Relaxed crystal structures

Hf3Co (Cmcm), relaxed in PBEsol:
{"group": "Cmcm", "cell": {"a": 3.195, "b": 10.632, "c": 8.706}, "sites": [["Hf", "4c", 0, 0.0765, 0.25], ["Hf", "8f", 0, 0.3646, 0.0569], ["Co", "4c", 0, 0.7716, 0.25]]}

Hf3Os (Immm), relaxed in r2SCAN:
{"group": "Immm", "cell": {"a": 3.294, "b": 4.798, "c": 9.844}, "sites": [["Hf", "2a", 0, 0, 0], ["Hf", "4j", 0.5, 0, 0.2784], ["Os", "2c", 0.5, 0.5, 0]]}

Hf3Tl (I4/mmm), relaxed in r2SCAN:
{"group": "I4/mmm", "cell": {"a": 4.302, "c": 9.436}, "sites": [["Hf", "2a", 0, 0, 0], ["Hf", "4d", 0, 0.5, 0.25], ["Tl", "2b", 0, 0, 0.5]]}

Hf3Pb (I4/mmm), relaxed in r2SCAN:
{"group": "I4/mmm", "cell": {"a": 4.33, "c": 9.494}, "sites": [["Hf", "2a", 0, 0, 0], ["Hf", "4d", 0, 0.5, 0.25], ["Pb", "2b", 0, 0, 0.5]]}

Hf3Re (Immm), relaxed in r2SCAN:
{"group": "Immm", "cell": {"a": 3.352, "b": 4.804, "c": 9.89}, "sites": [["Hf", "2a", 0, 0, 0], ["Hf", "4j", 0.5, 0, 0.2838], ["Re", "2c", 0.5, 0.5, 0]]}

Hf3Re (Immm), relaxed in PBEsol:
{"group": "Immm", "cell": {"a": 3.312, "b": 4.779, "c": 9.805}, "sites": [["Hf", "2a", 0, 0, 0], ["Hf", "4j", 0.5, 0, 0.2813], ["Re", "2c", 0.5, 0.5, 0]]}
